Relaxed surfaces of ZrS2 (P21/m)

Miller indices refer to the conventional cell with roughly a = 5.1 Å, b = 3.6 Å, c = 12.5 Å, beta = 95.2°. A slab's termination, or an adsorbate's site, needn't be the most stable one. Unless it was free, the lattice is the bulk crystal's, which may come from another functional.

A (001) slab (8 S and 4 Zr atoms), relaxed in r2SCAN+rVV10:
12
Lattice="3.6196 0 0 0 5.1181 0 0 0 24.7752" pbc="T T F"
S 0.905 0.341 7.51
S 0.905 3.398 7.511
Zr 2.715 4.429 9.094
S 2.715 1.87 9.891
S 0.905 4.429 11.135
Zr 0.905 1.87 11.73
Zr 2.715 4.436 13.046
S 2.715 1.877 13.64
S 0.905 4.436 14.884
Zr 0.905 1.877 15.681
S 2.715 0.847 17.265
S 2.715 2.908 17.264
